Relaxed surfaces of SbAgCu2S4 (Pmn21)

Miller indices refer to the conventional cell with roughly a = 7.7 Å, b = 6.8 Å, c = 6.4 Å. A slab's termination, or an adsorbate's site, needn't be the most stable one. Unless it was free, the lattice is the bulk crystal's, which may come from another functional.

A (110) slab (6 Ag, 12 Cu, 24 S and 6 Sb atoms), relaxed in r2SCAN:
48
Lattice="6.4082 0 0 0 10.2718 0 0 0 28.8714" pbc="T T F"
S 0.533 9.6 7.218
S 4.158 7.188 7.679
Ag 2.885 9.292 7.81
Cu 6.228 7.76 8.279
S 0.894 2.988 8.535
Sb 0.015 0.824 8.993
S 3.996 0.882 9.074
Cu 2.966 2.828 9.254
S 0.843 6.321 9.571
Sb 3.25 6.535 9.772
Cu 0.103 4.252 10.249
S 4.209 4.372 10.193
Cu 3.187 10.247 11.011
S 0.908 0.054 11.098
Ag 6.379 7.939 11.343
S 3.858 8.086 11.531
S 0.65 3.496 12.324
Ag 3.165 3.593 12.409
S 4.115 1.235 12.703
Cu 6.396 1.322 12.757
Cu 3.203 7.266 13.588
S 0.908 7.277 13.661
Sb 0.011 5.079 14.044
S 4.011 5.216 14.188
S 0.807 0.414 14.683
Sb 3.215 0.551 14.828
S 4.112 8.625 15.211
Cu 6.407 8.636 15.283
Cu 3.192 4.308 16.115
S 0.91 4.395 16.168
Ag 6.369 2.038 16.462
S 3.854 2.134 16.547
S 0.653 7.816 17.341
Ag 3.175 7.963 17.529
S 4.112 5.576 17.773
Cu 6.391 5.655 17.86
Cu 3.307 1.378 18.622
S 1.005 1.259 18.679
Sb 0.046 9.367 19.1
S 4.047 9.581 19.301
Cu 6.17 2.802 19.618
S 0.792 4.749 19.797
Sb 3.219 4.807 19.879
S 4.098 2.643 20.336
Cu 3.024 8.142 20.592
Ag 6.089 6.61 21.062
S 0.954 8.714 21.193
S 3.737 6.302 21.654

A (010) slab (4 Ag, 8 Cu, 16 S and 4 Sb atoms), relaxed in r2SCAN:
32
Lattice="6.4082 0 0 0 7.8278 0 0 0 25.6892" pbc="T T F"
S 4.095 2.005 7.205
S 4.095 5.822 7.205
S 0.831 3.914 7.935
Cu 6.169 1.992 7.956
Cu 6.169 5.836 7.956
Sb 3.245 3.914 8.31
S 0.693 0 8.429
Ag 3.232 0 8.498
Ag 6.39 3.914 10.377
Sb 0.004 0 10.749
S 3.851 3.914 10.673
S 4.007 0 10.93
Cu 3.199 1.974 11.742
Cu 3.199 5.854 11.742
S 0.903 1.943 11.826
S 0.903 5.885 11.826
Cu 6.403 1.94 13.948
S 4.107 1.971 13.864
S 4.107 5.857 13.864
Cu 6.403 5.888 13.948
S 0.803 3.914 14.76
Sb 3.208 3.914 14.94
S 0.647 0 15.016
Ag 3.186 0 15.312
Ag 0.028 3.914 17.191
S 3.897 3.914 17.26
Sb 0.041 0 17.379
Cu 2.965 1.922 17.733
Cu 2.965 5.906 17.733
S 4.035 0 17.754
S 0.891 1.908 18.484
S 0.891 5.919 18.484

A (210) slab (8 Ag, 16 Cu, 32 S and 8 Sb atoms), relaxed in r2SCAN:
64
Lattice="6.4082 0 0 0 15.4342 0 0 0 25.8977" pbc="T T F"
Sb 3.324 1.126 7.002
S 0.947 5.207 7.016
S 0.971 0.956 7.417
S 0.52 8.613 7.392
S 0.906 12.698 7.365
Cu 2.799 4.683 7.951
Ag 2.904 8.731 7.977
Cu 2.986 12.828 8.038
Ag 0.201 3.252 8.284
S 4.219 14.634 8.293
Cu 6.346 6.591 8.394
Sb 0.026 10.717 8.432
Cu 0.125 14.559 8.417
S 4.061 6.558 8.488
S 3.994 10.887 8.508
S 4.022 2.947 8.58
S 0.737 6.53 10.629
Cu 3.176 10.658 10.64
Ag 3.168 14.548 10.579
Cu 3.19 2.872 10.716
Sb 3.154 6.665 10.746
S 0.876 10.764 10.694
S 0.639 14.432 10.685
S 0.898 2.958 10.799
Ag 6.297 8.657 11.722
S 4.081 4.712 11.805
Cu 6.382 4.763 11.85
S 3.783 8.753 11.819
S 4.089 12.428 11.778
Cu 6.374 12.546 11.806
Sb 6.404 1 11.872
S 3.985 1.129 11.969
S 0.781 12.32 13.929
Cu 3.177 8.686 14.048
Sb 3.2 12.449 14.026
Cu 3.17 0.903 14.092
S 0.885 1.021 14.12
S 0.579 4.696 14.079
S 0.877 8.737 14.093
Ag 3.093 4.792 14.176
S 4.102 10.491 15.099
S 4.081 2.685 15.204
Sb 6.359 6.784 15.152
Cu 6.394 10.577 15.182
S 3.844 14.451 15.212
Cu 6.38 2.792 15.257
S 3.941 6.919 15.269
Ag 6.372 14.335 15.319
S 0.818 10.502 17.318
S 0.79 2.562 17.39
S 0.856 6.891 17.41
Sb 3.23 2.732 17.466
Cu 3.142 6.858 17.503
Cu 3.329 14.324 17.48
Ag 3.405 10.197 17.613
S 1.014 14.249 17.605
Cu 6.19 0.621 17.86
Ag 6.108 4.718 17.92
Cu 6.003 8.766 17.946
S 4.11 0.751 18.532
S 3.725 4.836 18.505
S 4.175 12.493 18.481
S 4.151 8.242 18.882
Sb 0.12 12.323 18.895

A (120) slab (8 Ag, 16 Cu, 32 S and 8 Sb atoms), relaxed in r2SCAN:
64
Lattice="6.4082 0 0 0 17.0097 0 0 0 26.0429" pbc="T T F"
Sb 6.402 14.519 7.025
S 3.968 14.681 7.399
S 0.815 16.783 7.424
S 4.139 4.456 7.865
Cu 2.917 16.515 8.052
S 0.64 6.78 8.224
S 3.752 11.17 8.476
Cu 6.22 4.73 8.627
Ag 3.022 6.454 8.823
Cu 3.092 13.235 8.904
S 0.828 13.453 9.097
S 4.181 0.863 9.233
Cu 0.055 0.721 9.306
S 0.826 2.912 9.337
Ag 5.968 11.288 9.327
Sb 3.242 3.081 9.579
Sb 0.071 7.724 10.322
Cu 3.432 10.196 10.41
S 4.072 7.912 10.517
S 1.072 9.887 10.689
S 4.075 14.156 10.891
Cu 6.354 14.266 11.007
S 0.626 16.456 11.123
Ag 3.155 16.526 11.167
Ag 6.395 4.013 11.51
S 3.858 4.082 11.727
Cu 3.232 6.309 11.951
S 0.932 6.354 12.104
S 4.13 10.753 12.544
Cu 0.039 10.741 12.577
S 0.79 12.896 12.673
Sb 3.213 12.976 12.791
Sb 0.009 0.432 13.251
S 3.994 0.511 13.37
S 0.926 2.654 13.499
Cu 3.243 2.667 13.466
S 4.137 7.053 13.939
Cu 0.028 7.099 14.092
S 0.654 9.325 14.316
Ag 3.191 9.394 14.533
Ag 6.359 13.891 14.876
S 3.83 13.961 14.92
Cu 3.15 16.151 15.036
S 0.871 16.262 15.152
S 4.276 3.52 15.354
S 0.868 5.496 15.525
Cu 0.228 3.212 15.633
Sb 3.275 5.683 15.721
Sb 0.038 10.327 16.464
Ag 2.764 2.119 16.716
S 4.03 10.496 16.706
Cu 3.259 12.687 16.737
S 0.977 12.545 16.81
S 4.032 16.964 16.946
Cu 6.296 0.173 17.139
Ag 6.226 6.954 17.22
Cu 3.016 8.678 17.415
S 0.547 2.237 17.567
S 3.845 6.627 17.819
Cu 6.121 13.902 17.991
S 0.935 8.952 18.178
S 4.019 13.634 18.619
S 0.764 15.737 18.644
Sb 3.198 15.898 19.018
